Relaxed structures: KInC2O6

Biaxial strain was applied to KInC2O6 in the (0001) plane. Positive strain is tensile. Indices refer to the conventional cell of the ordered crystal (R-3). The atoms and the rest of the lattice relaxed, so that the only stress is the imposed one.

KInC2O6 (R-3), relaxed in LDA (VASP):
{"group": "R-3", "cell": {"a": 4.928, "c": 17.863}, "sites": [["C", "6c", 0, 0, 0.2328], ["In", "3b", 0, 0, 0.5], ["K", "3a", 0, 0, 0], ["O", "18f", 0.0281, 0.7543, 0.2344]]}

KInC2O6 (R-3), relaxed in r2SCAN+D3(BJ)-ATM (our DFT code):
{"group": "R-3", "cell": {"a": 4.957, "c": 18.398}, "sites": [["C", "6c", 0, 0, 0.2322], ["In", "3b", 0, 0, 0.5], ["K", "3a", 0, 0, 0], ["O", "18f", 0.0329, 0.2739, 0.2338]]}

KInC2O6 (R-3), relaxed in TM (VASP):
{"group": "R-3", "cell": {"a": 4.957, "c": 18.559}, "sites": [["C", "6c", 0, 0, 0.2316], ["In", "3b", 0, 0, 0.5], ["K", "3a", 0, 0, 0], ["O", "18f", 0.0238, 0.7512, 0.2334]]}

KInC2O6 (R-3), relaxed in HSE06 (our DFT code):
{"group": "R-3", "cell": {"a": 4.97, "c": 18.731}, "sites": [["C", "6c", 0, 0, 0.2313], ["In", "3b", 0, 0, 0.5], ["K", "3a", 0, 0, 0], ["O", "18f", 0.0368, 0.2738, 0.2329]]}

KInC2O6 (R-3), relaxed in HISS (our DFT code):
{"group": "R-3", "cell": {"a": 4.952, "c": 18.532}, "sites": [["C", "6c", 0, 0, 0.2315], ["In", "3b", 0, 0, 0.5], ["K", "3a", 0, 0, 0], ["O", "18f", 0.0398, 0.7655, 0.233]]}

KInC2O6 (R-3), -0.8% biaxial strain in the (0001) plane, relaxed in r2SCAN (our DFT code):
{"group": "R-3", "cell": {"a": 4.923, "c": 18.772}, "sites": [["C", "6c", 0, 0, 0.2315], ["In", "3b", 0, 0, 0.5], ["K", "3a", 0, 0, 0], ["O", "18f", 0.029, 0.7548, 0.2331]]}

KInC2O6 (R-3), -0.8% biaxial strain in the (0001) plane, relaxed in PBEsol (our DFT code):
{"group": "R-3", "cell": {"a": 4.919, "c": 18.777}, "sites": [["C", "6c", 0, 0, 0.2312], ["In", "3b", 0, 0, 0.5], ["K", "3a", 0, 0, 0], ["O", "18f", 0.0244, 0.7511, 0.2328]]}

KInC2O6 (R-3), -0.8% biaxial strain in the (0001) plane, relaxed in LDA (VASP):
{"group": "R-3", "cell": {"a": 4.889, "c": 18.097}, "sites": [["C", "6c", 0, 0, 0.2325], ["In", "3b", 0, 0, 0.5], ["K", "3a", 0, 0, 0], ["O", "18f", 0.0242, 0.7501, 0.234]]}

KInC2O6 (R-3), -0.8% biaxial strain in the (0001) plane, relaxed in TM (VASP):
{"group": "R-3", "cell": {"a": 4.918, "c": 18.788}, "sites": [["C", "6c", 0, 0, 0.2314], ["In", "3b", 0, 0, 0.5], ["K", "3a", 0, 0, 0], ["O", "18f", 0.0198, 0.7469, 0.233]]}

KInC2O6 (R-3), -0.8% biaxial strain in the (0001) plane, relaxed in HSE06 (our DFT code):
{"group": "R-3", "cell": {"a": 4.93, "c": 18.933}, "sites": [["C", "6c", 0, 0, 0.2312], ["In", "3b", 0, 0, 0.5], ["K", "3a", 0, 0, 0], ["O", "18f", 0.0331, 0.7589, 0.2327]]}

KInC2O6 (R-3), -0.8% biaxial strain in the (0001) plane, relaxed in HISS (our DFT code):
{"group": "R-3", "cell": {"a": 4.912, "c": 18.739}, "sites": [["C", "6c", 0, 0, 0.2314], ["In", "3b", 0, 0, 0.5], ["K", "3a", 0, 0, 0], ["O", "18f", 0.0359, 0.2748, 0.2328]]}

KInC2O6 (R-3), +0.8% biaxial strain in the (0001) plane, relaxed in r2SCAN (our DFT code):
{"group": "R-3", "cell": {"a": 5.002, "c": 18.338}, "sites": [["C", "6c", 0, 0, 0.2319], ["In", "3b", 0, 0, 0.5], ["K", "3a", 0, 0, 0], ["O", "18f", 0.0366, 0.2733, 0.2337]]}

KInC2O6 (R-3), +0.8% biaxial strain in the (0001) plane, relaxed in PBEsol (our DFT code):
{"group": "R-3", "cell": {"a": 4.999, "c": 18.374}, "sites": [["C", "6c", 0, 0, 0.2314], ["In", "3b", 0, 0, 0.5], ["K", "3a", 0, 0, 0], ["O", "18f", 0.0314, 0.7591, 0.2333]]}

KInC2O6 (R-3), +0.8% biaxial strain in the (0001) plane, relaxed in LDA (VASP):
{"group": "R-3", "cell": {"a": 4.967, "c": 17.625}, "sites": [["C", "6c", 0, 0, 0.2331], ["In", "3b", 0, 0, 0.5], ["K", "3a", 0, 0, 0], ["O", "18f", 0.0319, 0.7585, 0.2348]]}

KInC2O6 (R-3), +0.8% biaxial strain in the (0001) plane, relaxed in TM (VASP):
{"group": "R-3", "cell": {"a": 4.997, "c": 18.332}, "sites": [["C", "6c", 0, 0, 0.2319], ["In", "3b", 0, 0, 0.5], ["K", "3a", 0, 0, 0], ["O", "18f", 0.0278, 0.2723, 0.2337]]}

KInC2O6 (R-3), +0.8% biaxial strain in the (0001) plane, relaxed in HSE06 (our DFT code):
{"group": "R-3", "cell": {"a": 5.01, "c": 18.535}, "sites": [["C", "6c", 0, 0, 0.2314], ["In", "3b", 0, 0, 0.5], ["K", "3a", 0, 0, 0], ["O", "18f", 0.0403, 0.2732, 0.2331]]}

KInC2O6 (R-3), +0.8% biaxial strain in the (0001) plane, relaxed in HISS (our DFT code):
{"group": "R-3", "cell": {"a": 4.991, "c": 18.34}, "sites": [["C", "6c", 0, 0, 0.2316], ["In", "3b", 0, 0, 0.5], ["K", "3a", 0, 0, 0], ["O", "18f", 0.0433, 0.2737, 0.2332]]}

KInC2O6 (R-3), +1.6% biaxial strain in the (0001) plane, relaxed in r2SCAN (our DFT code):
{"group": "R-3", "cell": {"a": 5.042, "c": 18.113}, "sites": [["C", "6c", 0, 0, 0.2322], ["In", "3b", 0, 0, 0.5], ["K", "3a", 0, 0, 0], ["O", "18f", 0.0403, 0.7675, 0.234]]}

KInC2O6 (R-3), +1.6% biaxial strain in the (0001) plane, relaxed in PBEsol (our DFT code):
{"group": "R-3", "cell": {"a": 5.038, "c": 18.165}, "sites": [["C", "6c", 0, 0, 0.2316], ["In", "3b", 0, 0, 0.5], ["K", "3a", 0, 0, 0], ["O", "18f", 0.0348, 0.763, 0.2335]]}

KInC2O6 (R-3), +1.6% biaxial strain in the (0001) plane, relaxed in LDA (VASP):
{"group": "R-3", "cell": {"a": 5.007, "c": 17.385}, "sites": [["C", "6c", 0, 0, 0.2334], ["In", "3b", 0, 0, 0.5], ["K", "3a", 0, 0, 0], ["O", "18f", 0.0355, 0.7625, 0.2351]]}

KInC2O6 (R-3), +1.6% biaxial strain in the (0001) plane, relaxed in r2SCAN+D3(BJ)-ATM (our DFT code):
{"group": "R-3", "cell": {"a": 5.036, "c": 17.936}, "sites": [["C", "6c", 0, 0, 0.2328], ["In", "3b", 0, 0, 0.5], ["K", "3a", 0, 0, 0], ["O", "18f", 0.0405, 0.7674, 0.2345]]}

KInC2O6 (R-3), +1.6% biaxial strain in the (0001) plane, relaxed in TM (VASP):
{"group": "R-3", "cell": {"a": 5.037, "c": 18.083}, "sites": [["C", "6c", 0, 0, 0.2322], ["In", "3b", 0, 0, 0.5], ["K", "3a", 0, 0, 0], ["O", "18f", 0.0318, 0.7598, 0.2342]]}

KInC2O6 (R-3), +1.6% biaxial strain in the (0001) plane, relaxed in HSE06 (our DFT code):
{"group": "R-3", "cell": {"a": 5.049, "c": 18.34}, "sites": [["C", "6c", 0, 0, 0.2315], ["In", "3b", 0, 0, 0.5], ["K", "3a", 0, 0, 0], ["O", "18f", 0.0439, 0.7712, 0.2333]]}

KInC2O6 (R-3), +1.6% biaxial strain in the (0001) plane, relaxed in HISS (our DFT code):
{"group": "R-3", "cell": {"a": 5.031, "c": 18.135}, "sites": [["C", "6c", 0, 0, 0.2318], ["In", "3b", 0, 0, 0.5], ["K", "3a", 0, 0, 0], ["O", "18f", 0.0473, 0.2734, 0.2335]]}

KInC2O6 (R-3), +1.6% biaxial strain in the (0001) plane, other dimensions held, relaxed in r2SCAN (our DFT code):
{"group": "R-3", "cell": {"a": 5.042, "c": 18.556}, "sites": [["C", "6c", 0, 0, 0.231], ["In", "3b", 0, 0, 0.5], ["K", "3a", 0, 0, 0], ["O", "18f", 0.0392, 0.7666, 0.2327]]}

KInC2O6 (R-3), +1.6% biaxial strain in the (0001) plane, other dimensions held, relaxed in PBEsol (our DFT code):
{"group": "R-3", "cell": {"a": 5.038, "c": 18.576}, "sites": [["C", "6c", 0, 0, 0.2305], ["In", "3b", 0, 0, 0.5], ["K", "3a", 0, 0, 0], ["O", "18f", 0.034, 0.7624, 0.2324]]}

KInC2O6 (R-3), +1.6% biaxial strain in the (0001) plane, other dimensions held, relaxed in LDA (VASP):
{"group": "R-3", "cell": {"a": 5.007, "c": 17.866}, "sites": [["C", "6c", 0, 0, 0.2321], ["In", "3b", 0, 0, 0.5], ["K", "3a", 0, 0, 0], ["O", "18f", 0.0341, 0.7615, 0.2338]]}

KInC2O6 (R-3), +1.6% biaxial strain in the (0001) plane, other dimensions held, relaxed in TM (VASP):
{"group": "R-3", "cell": {"a": 5.037, "c": 18.557}, "sites": [["C", "6c", 0, 0, 0.2309], ["In", "3b", 0, 0, 0.5], ["K", "3a", 0, 0, 0], ["O", "18f", 0.0302, 0.7586, 0.2328]]}

KInC2O6 (R-3), +1.6% biaxial strain in the (0001) plane, other dimensions held, relaxed in HSE06 (our DFT code):
{"group": "R-3", "cell": {"a": 5.049, "c": 18.74}, "sites": [["C", "6c", 0, 0, 0.2305], ["In", "3b", 0, 0, 0.5], ["K", "3a", 0, 0, 0], ["O", "18f", 0.0433, 0.7707, 0.2323]]}

KInC2O6 (R-3), +1.6% biaxial strain in the (0001) plane, other dimensions held, relaxed in HISS (our DFT code):
{"group": "R-3", "cell": {"a": 5.031, "c": 18.54}, "sites": [["C", "6c", 0, 0, 0.2307], ["In", "3b", 0, 0, 0.5], ["K", "3a", 0, 0, 0], ["O", "18f", 0.0467, 0.2733, 0.2323]]}
